Relaxed structures: TiCu3

In TiCu3, a fraction x of the Cu atoms was replaced by Co. Every composition used one cell of 8 atoms with 6 of these sites, and the atoms and the lattice relaxed.

TiCu3 (Pm-3m), spin-polarized, relaxed in HSE06 (doubtful):
{"group": "Pm-3m", "cell": {"a": 3.788}, "sites": [["Cu", "3c", 0, 0.5, 0.5], ["Ti", "1a", 0, 0, 0]]}

TiCoCu2 (P4/mmm), relaxed in r2SCAN:
{"group": "P4/mmm", "cell": {"a": 3.475, "c": 4.003}, "sites": [["Co", "1c", 0.5, 0.5, 0], ["Cu", "2e", 0, 0.5, 0.5], ["Ti", "1a", 0, 0, 0]]}

TiCoCu2 (P4/mmm), relaxed in PBEsol:
{"group": "P4/mmm", "cell": {"a": 3.449, "c": 4.008}, "sites": [["Co", "1c", 0.5, 0.5, 0], ["Cu", "2e", 0, 0.5, 0.5], ["Ti", "1a", 0, 0, 0]]}

TiCoCu2 (P4/mmm), relaxed in HSE06:
{"group": "P4/mmm", "cell": {"a": 3.42, "c": 4.165}, "sites": [["Co", "1c", 0.5, 0.5, 0], ["Cu", "2e", 0, 0.5, 0.5], ["Ti", "1a", 0, 0, 0]]}

Ti2Co3Cu3 (Fmmm), relaxed in PBEsol:
{"group": "Fmmm", "cell": {"a": 6.708, "b": 7.217, "c": 7.637}, "sites": [["Co", "4a", 0, 0, 0], ["Co", "8c", 0, 0.25, 0.25], ["Cu", "4b", 0, 0, 0.5], ["Cu", "8e", 0.25, 0.25, 0], ["Ti", "8d", 0.25, 0, 0.25]]}

Ti2Co3Cu3 (Fmmm), relaxed in HSE06:
{"group": "Fmmm", "cell": {"a": 6.596, "b": 7.299, "c": 7.776}, "sites": [["Co", "4a", 0, 0, 0], ["Co", "8c", 0, 0.25, 0.25], ["Cu", "4b", 0, 0, 0.5], ["Cu", "8e", 0.25, 0.25, 0], ["Ti", "8d", 0.25, 0, 0.25]]}

Ti2Co5Cu (I4/mmm), spin-polarized, relaxed in PBEsol:
{"group": "I4/mmm", "cell": {"a": 5.097, "c": 6.934}, "sites": [["Co", "2a", 0, 0, 0], ["Co", "8f", 0.25, 0.25, 0.25], ["Cu", "2b", 0, 0, 0.5], ["Ti", "4c", 0, 0.5, 0]]}
